Relaxed structures from a DFT study of a vacancy of N at the 180° domain wall on (21-30) in wurtzite AlN

They can include metastable forms and reference structures, such as a clean host or a free molecule. Learned potentials proposed many of the starting structures, and made any amorphous part.

The defect with the wall at one place (Al108N107, charge +3), relaxed in r2SCAN+rVV10:
215
Lattice="9.9454 0 0 0 8.2116 0 -0.0002 2.931 27.5021" pbc="T T T"
N 2.65 0.24 0.377
Al 4.563 0.249 0.38
N 7.623 0.24 0.378
Al 9.536 0.249 0.379
N 0.163 1.978 0.714
Al 2.078 1.969 0.714
N 5.136 1.978 0.715
Al 7.05 1.968 0.715
N 2.648 5.527 1.399
Al 4.567 5.528 1.399
N 7.621 5.527 1.399
Al 9.54 5.527 1.397
N 0.18 7.275 1.707
Al 2.064 7.271 1.693
N 5.152 7.275 1.709
Al 7.036 7.27 1.694
N 2.663 2.59 2.388
Al 4.552 2.588 2.373
N 7.636 2.59 2.389
Al 9.524 2.587 2.371
N 0.178 4.338 2.725
Al 2.068 4.344 2.707
N 5.151 4.339 2.727
Al 7.04 4.344 2.707
N 2.661 7.868 3.399
Al 4.555 7.869 3.387
N 7.633 7.868 3.4
Al 9.527 7.869 3.384
N 0.174 1.411 3.737
Al 2.071 1.411 3.722
N 5.147 1.413 3.74
Al 7.042 1.411 3.722
N 2.661 4.932 4.418
Al 4.555 4.932 4.399
N 7.634 4.932 4.418
Al 9.528 4.931 4.396
N 0.175 6.689 4.745
Al 2.073 6.691 4.726
Al 7.043 6.69 4.727
N 5.147 6.69 4.751
N 2.66 2.002 5.432
Al 4.555 2.002 5.407
N 7.633 2.002 5.434
Al 9.528 2 5.402
Al 2.07 3.758 5.741
Al 7.04 3.758 5.74
N 0.174 3.755 5.767
N 5.146 3.758 5.77
N 2.66 7.282 6.445
Al 4.554 7.283 6.414
N 7.633 7.281 6.448
Al 9.527 7.284 6.402
N 0.172 0.825 6.782
Al 2.069 0.827 6.753
N 5.144 0.826 6.786
Al 7.037 0.826 6.752
Al 4.55 4.348 7.429
Al 9.523 4.344 7.421
N 2.656 4.348 7.464
N 7.629 4.35 7.464
N 0.175 6.1 7.779
Al 2.072 6.104 7.759
N 5.142 6.107 7.798
Al 7.034 6.105 7.758
Al 4.547 1.418 8.442
Al 9.518 1.425 8.429
N 2.652 1.419 8.479
N 7.626 1.415 8.481
N 0.164 3.177 8.82
Al 2.062 3.174 8.779
N 5.136 3.175 8.816
Al 7.027 3.17 8.769
Al 4.538 6.704 9.444
Al 9.52 6.712 9.396
N 2.644 6.697 9.493
N 7.633 6.697 9.503
N 0.165 8.452 9.822
Al 2.068 8.457 9.795
N 5.132 8.454 9.835
Al 7.024 8.456 9.794
N 2.638 3.768 10.513
Al 4.532 3.763 10.467
N 7.617 3.765 10.505
Al 9.5 3.775 10.458
N 0.166 5.526 10.837
Al 2.073 5.523 10.813
N 5.126 5.523 10.832
Al 6.997 5.505 10.78
Al 9.523 9.075 11.447
N 2.628 9.047 11.53
Al 4.527 9.044 11.489
N 7.634 9.049 11.534
Al 2.075 2.6 11.838
Al 6.997 2.592 11.8
N 0.164 2.621 11.861
N 5.126 2.589 11.85
Al 9.357 6.376 12.225
N 2.655 6.125 12.527
Al 4.582 6.162 12.47
N 7.581 6.107 12.551
N 0.151 7.897 12.883
Al 2.066 7.879 12.875
N 5.123 7.892 12.884
Al 6.996 7.911 12.882
Al 9.372 2.833 13.493
Al 4.582 3.1 13.544
N 2.662 3.158 13.555
N 7.588 3.193 13.562
Al 2.671 4.941 13.903
N 5.026 4.937 13.904
Al 6.983 4.944 13.91
N 2.638 8.45 14.576
Al 9.505 8.437 14.607
Al 4.522 8.453 14.594
N 7.629 8.457 14.574
N 0.154 1.997 14.902
Al 2.09 1.996 14.91
N 5.116 1.982 14.904
Al 7.01 1.975 14.925
N 2.639 5.528 15.607
N 7.609 5.534 15.577
Al 4.597 5.559 15.671
N 0.189 7.312 15.923
Al 2.105 7.278 15.941
N 5.121 7.292 15.924
Al 7.008 7.305 15.93
Al 9.401 5.704 15.977
Al 0.269 2.591 16.721
N 2.172 2.582 16.67
Al 5.217 2.577 16.714
N 7.135 2.551 16.672
N 4.678 4.321 17.028
Al 2.758 4.298 17.065
Al 7.655 4.254 17.073
N 9.604 4.305 17.058
N 2.196 7.867 17.697
N 7.156 7.855 17.687
Al 0.303 7.907 17.782
Al 5.231 7.875 17.751
Al 2.768 9.616 18.041
N 4.646 9.618 18.018
Al 7.734 9.597 18.042
N 9.621 9.628 18.014
N 2.166 4.927 18.693
Al 5.244 4.927 18.741
N 7.131 4.925 18.697
Al 0.29 4.922 18.768
N 4.652 6.678 19.031
N 9.622 6.677 19.009
Al 2.767 6.684 19.06
Al 7.725 6.682 19.056
N 2.163 10.206 19.702
Al 5.244 10.207 19.746
N 7.139 10.202 19.7
Al 0.272 10.212 19.753
N 4.65 3.749 20.049
Al 2.759 3.745 20.084
Al 7.724 3.743 20.084
N 9.619 3.749 20.056
N 2.16 7.269 20.717
N 7.138 7.269 20.717
Al 0.268 7.271 20.759
Al 5.243 7.271 20.758
Al 2.753 9.028 21.084
N 4.649 9.027 21.057
Al 7.724 9.027 21.085
N 9.621 9.025 21.054
N 2.16 4.339 21.738
N 7.132 4.338 21.739
Al 0.267 4.338 21.776
Al 5.237 4.338 21.769
Al 2.752 6.096 22.098
N 4.647 6.095 22.073
Al 7.723 6.095 22.099
N 9.619 6.094 22.071
Al 0.264 9.616 22.778
N 2.16 9.617 22.75
Al 5.236 9.617 22.777
N 7.133 9.617 22.751
Al 2.752 3.163 23.108
N 4.646 3.162 23.089
Al 7.723 3.162 23.109
N 9.618 3.161 23.09
Al 0.265 6.685 23.784
N 2.16 6.683 23.765
Al 5.237 6.684 23.785
N 7.133 6.683 23.765
Al 2.753 8.439 24.116
N 4.647 8.439 24.104
Al 7.725 8.438 24.116
N 9.62 8.439 24.103
Al 0.267 3.75 24.8
N 2.156 3.756 24.779
Al 5.24 3.751 24.799
N 7.129 3.756 24.779
Al 2.756 5.508 25.133
N 4.644 5.505 25.116
Al 7.728 5.507 25.133
N 9.617 5.504 25.115
Al 0.271 9.036 25.811
N 2.156 9.032 25.794
Al 5.244 9.036 25.811
N 7.128 9.031 25.794
Al 2.74 10.778 26.107
N 4.659 10.779 26.106
Al 7.712 10.778 26.107
N 9.631 10.778 26.106
Al 0.257 6.127 26.79
N 2.171 6.117 26.789
Al 5.23 6.127 26.791
N 7.144 6.117 26.79
Al 2.744 7.846 27.125
Al 7.716 7.846 27.125
N 4.657 7.855 27.127
N 9.63 7.854 27.126

The defect with the wall at one place (Al108N107, charge +3), relaxed in r2SCAN+rVV10:
215
Lattice="9.9454 0 0 0 8.2116 0 -0.0002 2.931 27.5021" pbc="T T T"
N 2.651 0.24 0.376
Al 4.564 0.25 0.38
N 7.623 0.24 0.376
Al 9.537 0.249 0.379
N 0.164 1.979 0.712
Al 2.078 1.969 0.713
N 5.137 1.979 0.714
Al 7.051 1.969 0.714
N 2.649 5.527 1.398
Al 4.568 5.528 1.398
N 7.622 5.527 1.398
Al 9.541 5.527 1.397
N 0.18 7.275 1.707
Al 2.064 7.27 1.693
N 5.152 7.275 1.709
Al 7.036 7.27 1.693
N 2.663 2.59 2.387
Al 4.552 2.588 2.372
N 7.636 2.59 2.388
Al 9.524 2.587 2.37
N 0.178 4.338 2.725
Al 2.068 4.344 2.708
N 5.15 4.339 2.726
Al 7.04 4.344 2.708
N 2.66 7.867 3.399
Al 4.554 7.868 3.388
N 7.632 7.867 3.4
Al 9.527 7.868 3.384
N 0.173 1.411 3.736
Al 2.07 1.411 3.722
N 5.146 1.412 3.739
Al 7.042 1.411 3.723
N 2.659 4.931 4.418
Al 4.554 4.931 4.4
N 7.633 4.931 4.418
Al 9.527 4.929 4.397
N 0.174 6.688 4.746
Al 2.071 6.689 4.728
Al 7.042 6.689 4.728
N 5.146 6.689 4.752
N 2.658 2 5.433
Al 4.554 2 5.408
N 7.631 2 5.434
Al 9.526 1.999 5.403
Al 2.068 3.756 5.743
Al 7.039 3.757 5.742
N 0.172 3.753 5.768
N 5.144 3.757 5.771
N 2.657 7.28 6.447
Al 4.552 7.281 6.415
N 7.631 7.279 6.449
Al 9.525 7.282 6.404
N 0.17 0.824 6.782
Al 2.067 0.825 6.754
N 5.141 0.825 6.786
Al 7.035 0.824 6.753
Al 4.548 4.346 7.431
Al 9.521 4.341 7.424
N 2.653 4.345 7.466
N 7.627 4.348 7.466
N 0.172 6.098 7.781
Al 2.069 6.102 7.762
N 5.139 6.105 7.799
Al 7.031 6.103 7.761
Al 4.544 1.416 8.443
Al 9.515 1.422 8.431
N 2.649 1.416 8.48
N 7.623 1.413 8.482
N 0.161 3.174 8.823
Al 2.059 3.172 8.783
N 5.133 3.173 8.819
Al 7.024 3.168 8.772
Al 4.534 6.701 9.445
Al 9.517 6.708 9.4
N 2.64 6.693 9.497
N 7.629 6.694 9.506
N 0.162 8.449 9.822
Al 2.065 8.454 9.796
N 5.129 8.451 9.835
Al 7.02 8.454 9.796
N 2.634 3.765 10.517
Al 4.527 3.761 10.47
N 7.613 3.762 10.509
Al 9.497 3.771 10.463
N 0.16 5.523 10.842
Al 2.068 5.52 10.82
N 5.123 5.521 10.834
Al 6.993 5.503 10.784
Al 9.518 9.069 11.447
N 2.623 9.044 11.53
Al 4.521 9.042 11.488
N 7.63 9.047 11.534
Al 2.07 2.598 11.846
Al 6.994 2.589 11.806
N 0.158 2.615 11.868
N 5.122 2.584 11.852
Al 9.354 6.366 12.235
N 2.651 6.123 12.534
Al 4.578 6.164 12.471
N 7.575 6.106 12.56
N 0.145 7.893 12.883
Al 2.059 7.877 12.875
N 5.118 7.895 12.885
Al 6.991 7.915 12.884
Al 9.361 2.816 13.498
Al 4.58 3.091 13.543
N 2.654 3.148 13.563
N 7.576 3.187 13.568
Al 2.708 4.935 13.909
N 5.002 4.937 13.909
Al 6.972 4.94 13.912
N 2.624 8.449 14.575
Al 4.514 8.447 14.591
Al 9.499 8.407 14.609
N 7.62 8.461 14.574
N 0.156 1.983 14.923
Al 2.061 1.996 14.941
N 5.128 1.983 14.929
Al 6.995 1.984 14.974
N 2.673 5.523 15.629
N 7.588 5.518 15.605
Al 4.572 5.551 15.714
N 0.166 7.278 15.928
Al 2.091 7.272 15.931
N 5.11 7.293 15.922
Al 6.994 7.311 15.918
Al 9.327 5.682 16.12
N 2.631 2.592 16.593
Al 4.542 2.601 16.621
N 7.618 2.591 16.597
Al 9.52 2.605 16.624
N 0.175 4.325 16.95
Al 2.091 4.321 16.965
N 5.12 4.328 16.957
Al 6.998 4.283 16.984
N 2.195 7.864 17.686
Al 5.234 7.889 17.741
N 7.156 7.858 17.678
Al 0.308 7.918 17.766
N 4.667 9.617 18.031
N 9.641 9.621 18.031
Al 2.757 9.596 18.068
Al 7.724 9.585 18.069
N 2.199 4.932 18.711
N 7.162 4.933 18.704
Al 0.305 4.929 18.807
Al 5.235 4.942 18.773
N 4.658 6.69 19.025
Al 7.728 6.682 19.05
N 9.623 6.675 18.988
Al 2.778 6.682 19.051
Al 0.282 10.213 19.741
N 2.167 10.212 19.705
Al 5.252 10.212 19.735
N 7.141 10.211 19.703
Al 2.773 3.748 20.075
N 4.657 3.749 20.051
N 9.625 3.745 20.055
Al 7.735 3.752 20.069
N 2.166 7.274 20.708
N 7.145 7.276 20.712
Al 0.274 7.277 20.753
Al 5.25 7.281 20.756
N 9.627 9.029 21.05
Al 2.76 9.03 21.085
N 4.655 9.034 21.055
Al 7.73 9.032 21.086
N 2.167 4.34 21.733
N 7.141 4.34 21.732
Al 0.275 4.337 21.776
Al 5.247 4.34 21.77
Al 2.757 6.098 22.092
N 4.653 6.098 22.067
Al 7.728 6.097 22.093
N 9.626 6.096 22.062
N 2.165 9.619 22.749
N 7.138 9.62 22.75
Al 0.269 9.617 22.774
Al 5.241 9.62 22.775
Al 2.758 3.165 23.105
N 4.652 3.166 23.088
Al 7.729 3.166 23.105
N 9.623 3.162 23.088
Al 0.27 6.686 23.779
N 2.165 6.684 23.76
Al 5.242 6.687 23.781
N 7.138 6.684 23.761
Al 2.757 8.44 24.114
N 4.652 8.442 24.102
Al 7.729 8.44 24.114
N 9.624 8.44 24.1
Al 0.271 3.751 24.799
N 2.16 3.758 24.777
Al 5.244 3.753 24.799
N 7.133 3.758 24.777
Al 2.759 5.509 25.13
N 4.647 5.507 25.113
Al 7.731 5.509 25.13
N 9.62 5.506 25.111
Al 0.274 9.037 25.809
N 2.158 9.032 25.792
Al 5.247 9.038 25.81
N 7.131 9.032 25.792
Al 2.743 10.78 26.105
N 4.662 10.78 26.105
Al 7.715 10.78 26.105
N 9.634 10.78 26.104
Al 0.259 6.128 26.788
N 2.173 6.117 26.787
Al 5.232 6.128 26.789
N 7.146 6.117 26.787
Al 2.746 7.846 27.124
Al 7.718 7.846 27.124
N 4.659 7.856 27.126
N 9.632 7.855 27.124
